Relaxed structures: P-4m2 Si3Ge(210) [diamond structure (310)] on I-42d CdGeAs2(110)

2 cells of Si3Ge(210) on 2 of CdGeAs2(110), with [1-20] along [1-10]; the film is strained by +2.5% and −2.5% in the plane and +0.0% along its normal. The learned potential PET-MAD placed the film on the substrate, for up to three pairs of terminations. DFT then relaxed up to 6 Å on each side of the interface, with the rest of the substrate held and the rest of the film rigid, and the same atoms of each slab alone.

The strained slab of P-4m2 Si3Ge(210) [diamond structure (310)] alone (Ge26H12Si78), relaxed in r2SCAN+rVV10:
116
Lattice="5.0494 6.7489 0 -9.0204 6.7489 0 0 0 38.4" pbc="T T F"
Si -4.106 9.246 7.372
Ge 0.046 3.252 7.608
Si 0.604 5.559 8
Si 2.849 6.039 7.962
Ge -4.783 7.287 8.45
Si -2.018 9.25 8.412
Si -7.042 6.53 8.646
Si -5.371 10.704 8.827
Si -0.806 7.268 8.882
Si -1.716 3.117 9.189
Si 1.522 3.277 9.693
Si -2.917 6.642 9.771
Ge 2.904 7.61 9.76
Ge -1.614 11.144 9.764
Si -7.394 7.859 10.604
Si -3.817 10.568 10.638
Si -2.87 4.504 10.687
Si 0.735 7.201 10.689
Ge 0.925 4.889 11.427
Si -0.495 0.639 11.511
Si -5.039 4.011 11.496
Ge -3.644 8.292 11.467
Si -1.225 4.4 12.39
Si -5.814 7.771 12.357
Si 0.094 8.615 12.426
Si -4.407 11.976 12.416
Ge -1.162 2.177 13.237
Si 2.501 4.678 13.244
Ge -5.672 5.552 13.237
Si -2.009 8.053 13.244
Si -1.91 5.88 14.115
Si 1.714 8.454 14.108
Si -6.42 9.255 14.115
Si -2.796 11.828 14.108
Si 0.482 1.979 14.974
Si -4.029 5.353 14.974
Ge 1.868 6.227 14.967
Ge -2.642 9.601 14.967
Si -3.929 3.181 15.844
Si -0.305 5.754 15.838
Si -8.44 6.555 15.844
Si -4.816 9.128 15.838
Ge -0.152 3.527 16.696
Si 3.511 6.028 16.703
Ge -4.662 6.902 16.696
Si -0.999 9.403 16.703
Si -2.325 3.054 17.567
Si -6.835 6.429 17.567
Si -0.9 7.23 17.574
Si -5.41 10.604 17.574
Si 1.492 3.329 18.433
Si -3.019 6.703 18.433
Ge 2.878 7.577 18.425
Ge -1.633 10.951 18.425
Si -2.92 4.531 19.303
Si 0.704 7.104 19.297
Si -7.43 7.905 19.303
Si -3.806 10.478 19.297
Si -0.528 0.629 20.162
Si -5.038 4.003 20.162
Ge 0.858 4.877 20.155
Ge -3.652 8.251 20.155
Si -1.315 4.404 21.026
Si -5.826 7.779 21.026
Si 0.11 8.58 21.033
Si -4.4 11.954 21.033
Ge -1.162 2.177 21.884
Si 2.501 4.678 21.891
Ge -5.672 5.552 21.884
Si -2.009 8.053 21.891
Si -1.91 5.88 22.762
Si 1.714 8.454 22.755
Si -6.42 9.255 22.762
Si -2.796 11.828 22.755
Si 0.482 1.979 23.621
Si -4.029 5.353 23.621
Ge 1.868 6.227 23.614
Ge -2.642 9.601 23.614
Si -3.929 3.174 24.488
Si -0.305 5.731 24.478
Si -8.439 6.549 24.488
Si -4.815 9.106 24.478
Ge -0.171 3.515 25.348
Ge -4.681 6.89 25.348
Si 3.511 6.022 25.35
Si -0.999 9.396 25.35
Si -2.336 2.995 26.212
Si -6.846 6.369 26.212
Si -0.907 7.211 26.207
Si -5.418 10.585 26.207
Si 1.486 3.329 27.06
Si -3.024 6.704 27.06
Ge 2.835 7.519 27.089
Ge -1.676 10.893 27.089
Si -3.012 4.519 27.863
Si -7.522 7.894 27.863
Si 0.667 7.025 27.952
Si -3.843 10.4 27.952
Si -0.561 0.597 28.796
Si -5.072 3.971 28.796
Ge 0.96 4.835 28.827
Ge -3.55 8.209 28.827
H -2.061 4.448 29.002
H -6.571 7.823 29.002
H -0.205 4.314 29.652
H -4.716 7.688 29.652
Si 0.443 8.598 29.683
Si -4.067 11.973 29.683
H 2.131 4.906 29.795
H -2.379 8.281 29.795
H -0.857 1.569 29.888
H -5.368 4.943 29.888
H 1.79 8.721 30.315
H -2.72 12.096 30.315
H -0.485 8.152 30.754
H -4.995 11.526 30.754
